Relaxed point defects in Ba2MgSeO6 (Fm-3m)

Each is one defect in a periodic cell, named by the atoms that it adds and removes. Nearby atoms may have rearranged, and its site needn't be the most stable one. Unless it was free, the lattice is the bulk crystal's, which may come from another functional.

One O vacancy (Ba12Mg6O35Se6, charge +2), loosely relaxed in r2SCAN:
59
Lattice="7.9676 -3.9838 3.9838 7.9676 3.9838 -3.9838 3.9838 7.9676 3.9838" pbc="T T T"
Ba 9.943 6.018 -1.963
O 7.995 3.984 -1.881
O 3.921 1.74 -0.002
O 11.932 1.829 -0.004
O 7.972 2.16 -0.013
O 14.099 3.946 -0.02
O 6.134 3.976 -0.015
Se 7.983 3.982 -0.011
O 9.818 3.987 -0.022
O 7.973 5.817 -0.006
O 11.962 6.132 -0.01
O 10.117 7.977 0.004
Se 11.965 7.973 -0.002
O 11.977 9.843 -0.003
Mg 11.961 3.962 0.058
O 3.923 0 1.735
O 11.934 -0.005 1.835
O 7.977 3.991 1.83
O 15.927 3.961 1.815
O 11.956 7.975 1.821
Ba 6.015 2.018 2.027
Ba 9.958 1.997 2.005
Ba 13.93 2.003 2.007
Ba 5.957 5.946 1.951
Ba 9.997 5.936 1.961
Ba 13.946 5.959 1.985
Ba 13.933 9.928 2.018
Ba 9.972 9.986 1.96
O 7.969 -0.021 2.149
O 3.99 3.985 2.147
O 11.949 3.985 2.169
O 7.906 7.964 2.236
O 15.916 7.969 2.152
Mg 15.916 3.999 3.924
O 7.991 -1.892 3.977
Se 7.973 -0.021 3.973
O 9.808 -0.025 3.981
Mg 11.932 0.058 3.966
O 7.965 1.811 3.979
O 11.943 2.165 4.002
Mg 7.976 3.921 4.001
O 5.833 4 3.977
O 10.115 4 4.017
Se 11.957 3.991 4.002
O 13.791 3.983 4.004
O 11.952 5.814 3.999
O 15.917 6.13 3.987
O 7.906 6.227 3.98
Se 8.242 7.967 3.978
O 9.939 7.97 3.976
Mg 12.027 7.963 3.985
O 14.084 7.966 3.983
Se 15.908 7.963 3.985
O 17.716 7.965 3.984
Mg 19.652 7.966 3.981
O 11.974 3.987 5.872
Ba 13.93 6 5.945
Ba 9.945 1.973 5.963
Ba 9.974 5.948 5.999

One O vacancy (Ba12Mg6O35Se6, charge +1, atomic moments summing to 0.8 μB), loosely relaxed in r2SCAN:
59
Lattice="7.9676 -3.9838 3.9838 7.9676 3.9838 -3.9838 3.9838 7.9676 3.9838" pbc="T T T"
Ba 9.976 5.997 -1.976
O 8 3.979 -1.891
O 11.928 1.823 0.001
O 3.981 1.879 0.001
O 7.966 2.149 -0.023
O 14.115 3.948 0.003
O 6.149 3.99 -0.022
Se 7.986 3.977 -0.018
O 9.811 3.979 -0.018
Mg 11.953 3.972 0.016
O 7.982 5.809 -0.021
O 11.96 6.147 0.001
O 10.133 7.986 -0.01
Se 11.969 7.982 0.003
O 11.984 9.854 0.002
O 11.927 0 1.827
O 7.975 3.98 1.818
O 15.938 3.967 1.83
O 11.951 7.986 1.831
O 3.984 0 1.876
Ba 5.992 2.005 2.01
Ba 9.946 1.994 1.994
Ba 13.938 1.996 1.999
Ba 5.992 5.958 1.968
Ba 9.973 5.953 1.973
Ba 13.933 5.967 1.987
Ba 13.956 9.942 2.007
Ba 9.948 9.969 1.979
O 7.965 7.963 2.101
O 7.965 -0.018 2.151
O 3.999 4.001 2.155
O 11.947 3.976 2.159
O 15.912 7.963 2.157
O 7.998 -1.891 3.984
Se 7.976 -0.016 3.98
O 9.801 -0.01 3.984
Mg 11.946 0.012 3.971
O 7.963 1.82 3.987
O 11.954 2.15 3.996
O 5.827 3.998 3.986
Mg 7.969 3.964 3.992
O 10.131 3.977 4.015
Se 11.96 3.983 3.996
O 13.785 3.98 3.989
Mg 15.93 3.993 3.967
O 11.948 5.812 3.997
O 7.968 6.088 3.981
O 15.911 6.137 3.98
Se 8.092 7.965 3.982
O 9.839 7.967 3.979
Mg 11.978 7.965 3.983
O 14.068 7.964 3.983
Se 15.899 7.964 3.984
O 17.711 7.965 3.982
Mg 19.647 7.965 3.982
O 11.981 3.979 5.87
Ba 9.954 1.98 5.969
Ba 9.955 5.964 5.984
Ba 13.946 5.986 5.96

One Ba vacancy (Ba11Mg6O36Se6, charge -2), loosely relaxed in r2SCAN:
59
Lattice="7.9676 -3.9838 3.9838 7.9676 3.9838 -3.9838 3.9838 7.9676 3.9838" pbc="T T T"
Mg 8.09 4.094 -3.862
Ba 5.974 1.998 -1.992
Ba 9.963 2.027 -1.997
O 7.937 3.958 -1.816
Mg 11.848 4.104 -0.127
Mg 8.087 7.843 -0.114
Se 3.98 0.004 -0.003
Mg 7.958 0.012 -0.003
Se 11.952 0 -0.001
O 13.789 0.01 -0.003
O 4.016 1.807 -0.04
O 11.945 1.835 -0.007
O 7.962 2.137 0.004
O 6.115 3.968 0.012
Se 7.973 3.994 -0.013
O 9.782 3.958 0.024
O 14.084 3.996 -0.015
O 7.936 5.796 0.025
O 11.982 6.161 0.029
O 10.14 7.999 0.027
Se 11.946 7.966 -0.009
O 11.967 9.825 0.015
Mg 3.881 3.862 0.117
O 4.016 -0.033 1.803
O 11.945 -0.004 1.833
O 7.961 3.973 1.845
O 15.905 4.013 1.811
O 11.964 7.982 1.848
Ba 5.978 -1.985 1.988
Ba 9.977 -2.004 2.01
Ba 5.954 1.989 1.988
Ba 9.955 1.988 1.987
Ba 13.954 1.992 1.989
Ba 5.974 5.971 1.983
Ba 9.96 5.978 1.955
Ba 13.944 5.974 1.985
O 7.964 0.006 2.128
O 11.943 3.985 2.142
O 7.984 7.949 2.123
O 15.939 7.967 2.143
O 4.013 4.015 2.171
O 7.94 -1.816 3.949
O 9.785 0.028 3.95
O 6.159 7.936 3.945
Se 7.981 -0.011 3.991
O 7.962 1.849 3.973
O 11.945 2.147 3.982
O 5.835 3.999 3.995
Mg 7.957 3.985 3.968
O 10.114 3.984 3.984
Se 11.953 3.982 3.977
O 13.79 3.98 3.971
O 11.954 5.82 3.978
O 7.98 6.114 3.964
O 15.943 6.133 3.974
O 9.82 7.953 3.963
O 14.097 7.962 3.978
O 11.96 3.989 5.812
Ba 9.978 1.965 5.985

One Mg vacancy (Ba12Mg5O36Se6, charge -2), loosely relaxed in r2SCAN:
59
Lattice="7.9676 -3.9838 3.9838 7.9676 3.9838 -3.9838 3.9838 7.9676 3.9838" pbc="T T T"
Ba 6.026 2.059 -2.055
Ba 9.902 5.921 -2.052
O 7.961 3.994 -1.702
O 2.296 -0.004 0.003
Se 4.046 0 0
O 10.07 0.001 -0.002
Se 11.889 -0.001 0
O 4.051 1.847 -0.006
O 11.883 1.852 -0.009
O 7.961 2.141 0.044
Mg 3.984 3.983 -0.001
Se 7.952 3.997 0.047
O 9.811 3.995 0.048
Mg 11.951 3.964 -0.02
O 14.092 4.031 0.013
O 11.937 6.098 -0.012
O 10.092 7.912 -0.012
Se 11.937 7.92 -0.015
Mg 7.968 7.967 0
O 11.943 9.669 -0.01
O 6.108 3.996 0.057
O 7.951 5.84 0.06
O 11.883 -0.005 1.848
O 11.943 7.924 1.841
O 4.051 -0.009 1.852
Ba 14.002 1.93 1.936
O 7.954 3.996 1.869
O 15.953 4.042 1.857
Ba 13.881 10.02 1.928
Ba 5.982 1.989 1.994
Ba 9.952 1.992 1.993
Ba 5.915 6.036 2.048
Ba 9.967 5.972 1.993
Ba 13.938 5.976 1.99
Ba 6.04 -2.053 2.053
O 7.975 0.043 2.142
O 3.967 3.924 2.126
O 11.965 3.97 2.113
O 8.036 7.972 2.135
O 15.869 7.976 2.131
O 11.969 2.125 3.923
O 10.109 3.971 3.935
Se 11.967 3.968 3.936
O 13.812 3.97 3.927
O 11.958 5.824 3.938
O 7.976 -1.701 3.994
Se 7.983 0.049 3.997
O 9.827 0.054 3.995
O 7.982 1.87 3.995
O 5.828 3.935 3.971
Mg 7.968 4.004 4.003
O 8.036 6.115 3.991
O 15.869 6.119 3.988
O 9.849 7.966 3.983
Mg 11.951 7.966 3.984
O 17.623 7.971 3.978
O 11.959 3.973 5.685
Ba 10.019 2.045 6.032
Ba 13.892 5.911 6.037

One Se vacancy (Ba12Mg6O36Se5, charge -6), loosely relaxed in r2SCAN:
59
Lattice="7.9676 -3.9838 3.9838 7.9676 3.9838 -3.9838 3.9838 7.9676 3.9838" pbc="T T T"
Mg 8.046 4.091 -3.902
O 7.984 4.026 -1.809
Ba 10.131 6.135 -1.822
Mg 4.063 3.899 -0.111
Mg 11.874 3.872 -0.085
O 14.132 3.914 -0.062
O 2.17 0.029 0.002
O 5.799 0.003 0.028
Se 11.952 0.019 0.02
O 4 1.805 -0.046
O 11.947 1.88 0.043
O 7.954 2.176 0.041
O 6.154 3.978 -0.033
Se 7.969 3.99 0.005
O 9.783 3.952 -0.005
O 11.966 5.739 -0.004
O 7.936 5.802 0.013
O 9.708 7.981 -0.016
O 11.938 10.193 0.001
Mg 7.89 0.082 0.108
O 10.148 0.057 0.067
O 13.756 0.066 0.058
O 3.968 -0.045 1.805
O 15.909 3.941 1.77
O 3.97 3.979 1.755
O 8.001 3.998 1.818
Ba 10.122 6.162 1.802
Ba 13.777 6.156 1.808
Ba 10.133 9.788 1.826
Ba 13.772 9.796 1.819
O 11.956 0.043 1.881
Ba 9.946 2.014 2.002
Ba 13.958 2.004 2.013
O 7.964 -0.047 2.099
Ba 5.805 2.159 2.153
O 11.948 3.974 2.176
Ba 5.815 5.789 2.177
O 7.937 7.951 2.163
O 11.965 7.969 2.226
O 15.962 8.007 2.211
O 7.973 -1.884 3.936
O 9.772 -0.061 3.913
O 7.995 1.77 3.94
Mg 8.099 4.018 3.946
Se 7.968 -0.023 3.961
O 11.956 2.176 3.973
Mg 15.804 3.946 4.018
O 6.228 3.967 3.997
O 10.098 3.976 3.988
Se 11.952 3.982 3.981
O 13.806 3.989 3.975
O 11.947 5.788 3.99
O 8 6.147 3.967
O 15.909 6.194 4.024
Se 7.968 7.959 3.976
O 11.955 3.99 5.787
Ba 13.959 5.949 5.961
Ba 9.944 5.962 5.951
Ba 10.127 1.809 6.158

One Se vacancy (Ba12Mg6O36Se5, charge -5, atomic moments summing to 0.9 μB), loosely relaxed in r2SCAN:
59
Lattice="7.9676 -3.9838 3.9838 7.9676 3.9838 -3.9838 3.9838 7.9676 3.9838" pbc="T T T"
O 7.984 4.019 -1.821
Ba 10.126 6.128 -1.833
Mg 4.054 3.924 -0.129
Mg 11.882 3.855 -0.06
O 2.172 0.04 0.004
O 5.798 0.005 0.038
Se 11.952 0.008 0.008
O 13.76 0.059 0.034
O 4.001 1.818 -0.039
O 11.949 1.859 0.03
O 7.951 2.163 0.036
O 9.781 3.942 -0.007
O 14.128 3.92 -0.038
O 6.155 3.977 -0.042
Se 7.968 3.982 -0.002
O 11.958 5.734 0.001
O 7.938 5.8 0.006
O 9.7 7.973 -0.009
O 11.946 10.197 -0.003
O 10.144 0.035 0.058
Mg 0.072 0.124 0.058
Mg 7.899 0.058 0.125
O 3.968 -0.038 1.818
O 3.98 3.984 1.75
O 7.997 3.99 1.817
O 15.903 3.955 1.784
Ba 10.094 6.129 1.837
Ba 13.8 6.129 1.834
Ba 10.129 9.794 1.835
Ba 13.777 9.806 1.831
O 11.956 0.03 1.859
Ba 9.935 2.009 1.99
Ba 13.967 1.992 2.009
O 7.965 -0.034 2.12
Ba 5.81 2.151 2.146
Ba 5.843 5.822 2.143
O 11.948 3.959 2.172
O 7.938 7.96 2.164
O 11.958 7.965 2.23
O 15.968 7.993 2.194
O 7.972 -1.864 3.95
O 9.776 -0.038 3.92
Se 7.968 -0.013 3.97
O 8.001 1.785 3.955
O 11.954 2.172 3.958
O 6.236 3.976 3.99
Mg 8.119 4.01 3.954
O 10.11 3.976 3.988
Se 11.951 3.983 3.983
O 13.792 3.988 3.976
Mg 15.784 3.954 4.008
O 11.948 5.793 4.004
O 7.998 6.148 3.975
O 15.904 6.178 4.008
Se 7.969 7.967 3.983
O 11.954 4.004 5.793
Ba 9.941 5.975 5.954
Ba 13.964 5.955 5.971
Ba 10.104 1.832 6.13

One interstitial O atom (Ba12Mg6O37Se6, charge -2), loosely relaxed in r2SCAN:
61
Lattice="7.9676 -3.9838 3.9838 7.9676 3.9838 -3.9838 3.9838 7.9676 3.9838" pbc="T T T"
Mg 7.944 3.974 -3.935
Ba 5.965 2.025 -2.024
Ba 9.906 5.994 -1.975
O 7.944 3.97 -1.87
O 9.775 3.952 -0.054
O 2.223 0.018 0.032
Mg 7.907 0.038 -0.003
O 13.757 0.008 0.024
Se 4.009 0.224 0.023
O 5.816 0.248 0.034
O 11.928 1.829 -0.017
O 3.917 1.98 0
O 7.944 2.12 -0.04
O 6.12 3.962 -0.039
Se 7.948 3.957 -0.02
Mg 11.929 3.99 -0.034
O 14.084 3.974 0.016
O 7.957 5.785 -0.022
O 11.849 6.114 0
Se 11.91 7.937 0.009
O 10.059 7.977 -0.002
O 11.94 9.768 0.008
O 11.91 -0.007 1.82
O 7.96 3.935 1.769
O 15.924 3.992 1.83
O 11.877 7.953 1.83
O 3.989 0.14 1.862
Ba 5.867 6.023 1.872
Ba 5.965 2.033 2.02
Ba 9.963 1.979 1.98
Ba 13.885 2.034 2.035
O 11.882 3.974 1.961
Ba 9.947 5.941 1.97
Ba 13.91 9.923 2.018
Ba 6.045 -2.029 2.06
Ba 13.864 5.916 2.066
O 7.938 0.003 2.175
O 3.927 3.968 2.161
O 15.915 7.943 2.176
O 7.976 8.055 2.196
O 11.87 1.956 3.94
O 7.308 5.527 3.897
O 7.953 -1.84 4.02
Se 7.952 -0.015 4.001
O 9.764 -0.006 3.979
Mg 11.887 0.004 3.958
O 7.933 1.8 3.999
Mg 7.948 3.74 4.041
O 5.715 3.852 4.012
O 9.916 3.968 3.973
Se 11.848 3.982 3.951
O 14.003 3.983 3.976
Mg 15.95 4.012 3.985
O 11.853 6.034 3.982
O 15.922 6.138 3.989
O 14.071 7.96 3.982
Se 15.911 7.956 3.984
O 8.421 6.389 4.065
Ba 13.854 5.938 5.908
Ba 9.981 2.008 5.978
O 11.907 3.985 6.061

One interstitial Ba atom (Ba13Mg6O36Se6, charge +2), loosely relaxed in r2SCAN:
61
Lattice="7.9676 -3.9838 3.9838 7.9676 3.9838 -3.9838 3.9838 7.9676 3.9838" pbc="T T T"
Ba 9.993 6.023 -1.949
O 8.07 3.912 -1.849
Ba 9.997 1.943 -1.648
O 6.166 3.766 -0.239
O 8.056 5.831 -0.198
Se 8.019 3.924 -0.069
O 11.958 1.799 0.039
O 8.016 2.118 0.042
O 14.129 4.029 0.007
Mg 11.94 4.092 0.031
O 11.892 6.134 0.043
O 10.09 7.938 0.026
Mg 7.929 -0.029 0.057
O 5.865 0.104 0.083
Mg 15.873 0.062 0.118
O 4.041 1.883 0.066
O 9.814 3.975 0.053
Se 11.889 7.904 0.13
Se 4.093 0.111 0.175
O 11.836 9.775 0.233
O 2.195 0.183 0.28
Ba 5.809 5.879 0.701
Ba 13.936 2.034 1.682
O 11.963 -0.038 1.84
O 15.96 3.992 1.819
O 7.836 4.103 1.759
O 11.874 7.888 1.925
O 4.088 0.122 1.964
Ba 9.904 1.985 1.969
Ba 9.851 5.996 2.024
Ba 13.937 5.964 2.033
Ba 9.937 9.885 2.01
Ba 6.03 -1.973 2.081
Ba 6.011 2.064 2.054
O 11.835 4.097 2.115
O 7.988 0.001 2.184
O 15.959 7.925 2.224
O 4.103 4.091 2.271
O 7.891 7.899 2.315
Ba 6.098 5.977 3.33
Mg 11.778 -0.165 3.828
O 11.661 2.204 3.759
O 13.731 4.12 3.812
Mg 16.016 4.05 3.871
Se 11.824 4.084 3.908
O 7.994 -1.838 3.999
Se 8.001 0.019 3.99
O 9.812 -0.021 3.991
O 8.027 1.833 4.001
O 10.046 4.075 4.016
O 11.87 5.853 4.024
O 15.96 6.088 4.021
O 14.112 7.9 4.043
Se 15.944 7.902 4.027
O 17.787 7.93 4.009
O 5.825 3.808 4.246
Mg 8.084 3.81 4.208
O 8.204 6.196 4.313
O 12.012 3.881 5.766
Ba 10.027 1.971 6.02
Ba 13.918 5.898 5.981

One interstitial Mg atom (Ba12Mg7O36Se6, charge +2), loosely relaxed in r2SCAN:
61
Lattice="7.9676 -3.9838 3.9838 7.9676 3.9838 -3.9838 3.9838 7.9676 3.9838" pbc="T T T"
Ba 6.003 1.98 -1.981
Ba 9.951 5.963 -2
O 8.018 3.926 -1.807
Ba 9.985 1.96 -1.486
O 6.123 3.961 -0.063
O 7.987 5.835 -0.071
Se 4.005 0.019 0.008
Mg 15.871 0.067 -0.005
O 3.957 1.806 0.004
Se 7.967 3.983 0.001
O 14.1 3.998 0.005
O 11.978 6.158 -0.002
Se 11.93 7.945 -0.007
O 10.139 7.997 -0.011
O 12.032 9.85 -0.016
Mg 7.925 -0.06 0.077
O 10.124 -0.054 0.087
Se 11.988 -0.051 0.05
O 11.986 1.816 0.084
O 7.948 2.131 0.074
O 9.811 4.004 0.065
Mg 12.004 4.039 0.056
Ba 5.95 6.006 1.488
O 3.955 -0.023 1.826
O 7.916 4.04 1.809
O 15.946 3.99 1.82
O 11.977 7.997 1.808
O 11.984 -0.05 1.854
Ba 13.944 2.004 1.938
Ba 5.951 -2.003 2.012
Ba 5.984 2.002 2.002
Ba 9.959 1.978 2.047
Ba 9.932 5.986 1.983
Ba 13.961 6.001 1.998
O 11.917 4.033 2.132
O 7.956 -0.008 2.166
O 4.013 4.005 2.16
O 7.941 7.935 2.179
O 15.927 7.971 2.206
Mg 11.899 -0.059 3.93
O 11.915 2.165 3.902
Se 11.914 4.032 3.936
O 13.778 4.036 3.899
Mg 15.976 4.041 3.907
O 7.959 -1.84 3.985
Se 7.968 -0.001 3.985
O 9.803 -0.016 3.981
O 7.976 1.838 3.984
Mg 8.032 3.912 3.991
O 10.094 4.01 3.968
O 5.871 4.062 3.982
O 11.917 5.841 3.971
Mg 5.977 5.974 3.985
O 7.889 6.083 4.002
O 15.969 6.108 4
O 6.08 7.886 3.989
O 9.781 7.936 3.996
O 17.791 7.94 4.001
O 11.959 3.978 5.764
Ba 9.983 2 5.958
Ba 13.925 5.949 5.971

One interstitial Mg atom (Ba12Mg7O36Se6, charge +1, atomic moments summing to 0.8 μB), loosely relaxed in r2SCAN:
61
Lattice="7.9676 -3.9838 3.9838 7.9676 3.9838 -3.9838 3.9838 7.9676 3.9838" pbc="T T T"
Ba 9.958 5.957 -2.003
O 8.016 3.929 -1.814
Ba 9.984 1.961 -1.494
O 6.114 3.962 -0.062
O 7.987 5.844 -0.067
Se 4.018 0.033 0.006
Mg 15.875 0.061 0.001
O 3.968 1.84 0.004
Se 7.968 3.983 0.001
Mg 11.996 4.036 0.049
O 14.1 3.999 0.009
O 11.967 6.124 -0.003
Se 11.918 7.932 -0.005
O 10.105 7.986 -0.011
O 12.033 9.899 -0.012
Mg 7.928 -0.056 0.064
O 10.122 -0.055 0.091
Se 11.988 -0.051 0.053
O 11.983 1.82 0.088
O 7.948 2.121 0.071
O 9.821 4.003 0.064
Ba 5.951 6.003 1.497
O 7.919 4.036 1.817
O 15.949 3.99 1.824
O 3.964 -0.012 1.876
O 11.985 -0.048 1.859
Ba 13.949 2.004 1.942
O 11.971 7.99 1.861
Ba 5.944 -1.995 2.006
Ba 5.977 2.009 2.005
Ba 9.953 1.978 2.043
Ba 9.923 5.993 1.987
Ba 13.957 6.01 1.993
Ba 9.996 9.939 1.998
O 4.003 3.993 2.109
O 11.917 4.03 2.128
O 7.947 7.942 2.125
O 7.954 -0.009 2.161
O 15.93 7.97 2.211
Mg 11.906 -0.054 3.937
O 11.919 2.161 3.898
Se 11.913 4.032 3.934
O 13.781 4.035 3.895
Mg 15.974 4.037 3.922
O 7.956 -1.842 3.984
Se 7.968 -0.001 3.985
O 9.803 -0.017 3.976
O 7.979 1.84 3.986
Mg 8.027 3.921 3.985
O 10.093 4.004 3.967
O 5.922 4.065 3.983
O 11.917 5.839 3.973
Mg 5.976 5.975 3.984
O 7.886 6.035 3.997
O 15.969 6.11 3.998
O 6.03 7.885 3.986
O 9.814 7.946 3.996
O 17.793 7.945 4.003
O 11.956 3.978 5.76
Ba 9.992 1.992 5.965
Ba 13.929 5.939 5.977

One interstitial Se atom (Ba12Mg6O36Se7, charge +4), loosely relaxed in r2SCAN:
61
Lattice="7.9676 -3.9838 3.9838 7.9676 3.9838 -3.9838 3.9838 7.9676 3.9838" pbc="T T T"
Ba 9.879 6.037 -1.966
Ba 5.937 2.039 -1.918
O 7.754 4.182 -1.793
Ba 9.494 2.481 -1.656
O 11.951 1.73 -0.162
O 14.12 3.961 -0.063
Mg 11.984 4.044 0.026
O 2.17 -0.007 0.061
O 5.719 0.019 0.055
Se 3.943 0.254 0.06
O 3.946 1.969 0.07
O 7.812 2.195 0.112
O 6.032 4.074 0.079
Se 7.801 4.153 0.084
O 9.75 4.16 0.105
O 7.865 5.925 0.071
O 11.924 6.23 0.062
O 9.982 8.016 0.075
Se 11.705 7.998 0.067
O 11.96 9.778 0.061
Se 11.972 -0.037 0.162
O 16.181 7.702 1.718
O 3.933 -0.037 1.822
O 15.946 3.977 1.789
O 7.89 4.072 1.804
O 11.995 8.02 1.823
O 11.935 0.009 1.882
Ba 10.041 1.91 1.876
Ba 5.965 1.984 2.028
Ba 13.922 2.062 1.96
Ba 13.942 5.882 1.979
Ba 5.93 6.034 2.036
Ba 9.954 5.996 2.038
O 8.015 -0.062 2.085
O 11.993 3.975 2.094
O 3.994 4 2.298
O 7.937 7.976 2.292
Mg 8.425 3.529 3.536
O 14.188 7.954 3.835
Se 8.004 -0.05 3.931
O 8.03 1.706 3.886
O 10.238 3.94 3.91
Se 11.994 3.97 3.948
Mg 15.858 3.988 3.925
O 11.972 5.813 3.945
O 7.982 -1.867 3.961
O 9.838 -0.052 3.956
Mg 11.935 0.086 4.008
O 12 2.148 3.96
O 6.278 3.838 3.953
O 13.806 3.994 3.981
O 8.09 5.656 3.968
O 15.949 6.164 3.982
Mg 11.925 7.923 4.016
O 17.723 7.935 3.964
Se 7.114 4.806 5.06
O 11.955 3.982 5.801
Ba 10.021 1.938 5.94
Ba 10.036 5.988 5.959
Ba 13.898 5.959 5.954
Mg 11.867 4.062 7.881

One interstitial Se atom (Ba12Mg6O36Se7, charge +3, atomic moments summing to 0.9 μB), loosely relaxed in r2SCAN:
61
Lattice="7.9676 -3.9838 3.9838 7.9676 3.9838 -3.9838 3.9838 7.9676 3.9838" pbc="T T T"
Ba 9.894 6.038 -1.959
Ba 5.942 2.025 -1.933
O 7.743 4.205 -1.785
Ba 9.395 2.453 -1.694
O 11.937 1.746 -0.146
O 14.125 3.957 -0.07
Mg 11.961 4.047 0.011
O 11.895 6.111 0.043
O 2.179 -0.006 0.052
O 5.715 0.025 0.065
Se 3.947 0.242 0.053
O 3.946 1.955 0.057
O 7.796 2.217 0.13
O 6.033 4.082 0.079
Se 7.805 4.148 0.082
O 9.716 4.13 0.08
O 7.874 5.928 0.081
O 10.009 8.004 0.063
Se 11.752 7.987 0.052
O 11.896 9.941 0.058
Se 11.978 -0.031 0.17
O 16.239 7.705 1.743
O 3.918 -0.049 1.816
O 15.946 3.977 1.786
O 7.89 4.08 1.809
O 11.931 0.014 1.891
Ba 10.038 1.907 1.873
Ba 6.071 -1.973 1.98
Ba 5.937 2.01 2.046
Ba 13.925 2.076 1.974
Ba 13.929 5.896 1.967
Ba 9.968 6.003 2.022
O 11.921 8.027 1.96
O 8.011 -0.064 2.072
O 11.996 3.972 2.095
Ba 5.921 6.013 2.051
O 3.95 3.991 2.161
O 7.942 7.965 2.28
Mg 8.428 3.524 3.53
O 14.204 7.957 3.837
Se 8.003 -0.055 3.93
O 9.824 -0.062 3.938
O 8.025 1.703 3.875
O 10.239 3.933 3.898
Se 11.998 3.965 3.945
Mg 15.874 3.982 3.945
O 11.973 5.802 3.943
O 7.985 -1.877 3.953
O 12.006 2.151 3.957
O 6.373 3.84 3.979
O 13.815 3.997 3.979
O 8.145 5.674 3.975
O 15.957 6.162 3.993
Mg 11.905 7.917 4.001
O 17.715 7.956 3.979
Mg 11.935 0.08 4.052
Se 7.186 4.832 5.092
O 11.957 3.985 5.787
Ba 10.033 1.926 5.956
Ba 13.9 5.952 5.955
Mg 11.864 4.037 7.88

O in place of one Ba atom (Ba11Mg6O37Se6, charge -2), loosely relaxed in r2SCAN:
60
Lattice="7.9676 -3.9838 3.9838 7.9676 3.9838 -3.9838 3.9838 7.9676 3.9838" pbc="T T T"
Ba 9.977 2.009 -1.951
Ba 5.954 1.965 -1.948
O 7.917 3.763 -1.71
Mg 11.855 4.124 -0.12
Mg 8.099 7.811 -0.125
Mg 7.963 0.032 0.046
O 10.133 0 0.036
Se 11.974 -0.004 0.028
O 13.809 0.008 0.021
O 3.985 1.785 -0.021
O 11.974 1.837 0.018
Se 7.977 3.941 0.03
O 14.077 4.112 -0.01
O 7.942 5.759 0.016
O 10.132 7.997 0.046
Se 11.934 7.956 0.011
O 11.959 9.799 0.032
O 7.969 2.095 0.128
Mg 3.875 3.874 0.134
O 6.097 3.944 0.06
O 9.799 3.938 0.056
O 11.966 6.162 0.051
Mg 12.058 11.792 0.118
O 16.323 1.604 0.877
O 4.014 -0.056 1.819
O 15.893 4.111 1.79
O 11.965 -0.002 1.862
O 7.967 3.978 1.876
O 11.955 7.985 1.872
Ba 5.966 -1.984 1.991
Ba 5.903 2.011 1.985
Ba 10.013 2.032 1.994
Ba 13.994 1.972 1.996
Ba 6.007 5.952 1.976
Ba 9.969 5.961 1.969
Ba 13.922 6 2.035
Ba 9.997 -2.025 2.052
O 7.946 0.15 2.144
O 8.008 7.917 2.132
O 3.993 4.017 2.192
O 11.975 4.004 2.186
O 15.947 7.972 2.172
O 7.945 -1.616 3.707
O 6.2 7.825 3.932
Se 7.968 0.213 3.975
O 9.782 0.16 3.957
O 7.954 1.98 3.985
O 11.976 2.159 4.019
O 5.814 4 4.015
Mg 7.957 4.023 3.987
O 10.143 3.987 4.023
Se 11.978 3.986 4.017
O 13.814 3.992 4.007
O 11.972 5.834 4.034
O 8.031 6.072 3.987
O 15.955 6.138 4.002
Se 7.964 7.934 3.994
O 9.817 7.942 3.986
O 11.979 3.986 5.864
Ba 9.984 1.989 6.017

O in place of one Ba atom (Ba11Mg6O37Se6, charge -4), loosely relaxed in r2SCAN:
60
Lattice="7.9676 -3.9838 3.9838 7.9676 3.9838 -3.9838 3.9838 7.9676 3.9838" pbc="T T T"
Mg 8.093 3.848 -3.81
Ba 5.923 1.984 -1.972
Ba 10.006 1.974 -1.912
O 7.922 3.753 -1.694
Mg 11.88 4.09 -0.097
Mg 8.077 7.854 -0.139
Mg 7.932 0.031 0.05
O 9.93 -0.013 0.03
O 14.043 -0.006 0.023
O 3.983 1.768 -0.018
O 11.981 2.084 0.017
Se 7.976 3.956 0.042
O 14.08 4.117 -0.018
O 7.928 5.785 0.021
O 11.976 6.14 0.042
Se 11.932 7.942 -0.007
O 10.14 7.985 0.026
O 11.97 9.782 0.018
Mg 3.854 3.887 0.123
O 6.122 3.955 0.078
O 9.781 3.954 0.076
O 7.961 2.114 0.15
O 16.4 1.65 0.911
O 4.016 -0.059 1.806
O 15.872 4.121 1.777
O 11.944 7.977 1.845
O 7.976 4.004 1.897
Ba 10.015 -1.99 2.024
Ba 5.901 2.011 1.981
Ba 10.05 1.988 1.971
Ba 13.968 1.955 1.973
Ba 5.993 5.965 1.97
Ba 9.967 5.976 1.964
O 15.952 7.955 1.989
O 11.959 -0.017 2.112
O 7.928 0.117 2.149
Ba 13.944 6.021 2.056
O 3.995 4.016 2.166
O 11.976 4.017 2.184
O 8.002 7.912 2.153
O 7.93 -1.634 3.743
O 6.188 7.807 3.933
Se 7.959 0.213 3.975
O 9.757 0.157 3.956
O 7.951 1.976 3.954
O 11.975 2.169 4.018
O 5.807 3.988 3.992
Mg 7.976 4.017 3.966
O 10.146 3.987 4.004
Se 11.98 3.994 4.01
O 13.813 3.993 3.996
O 11.955 5.834 4.027
O 15.962 5.914 3.988
O 8.031 6.083 3.984
Se 7.959 7.932 3.997
O 9.826 7.945 3.989
Se 15.958 7.938 4.001
O 11.99 3.999 5.841
Ba 9.969 2.016 6.026
Ba 9.917 5.941 6
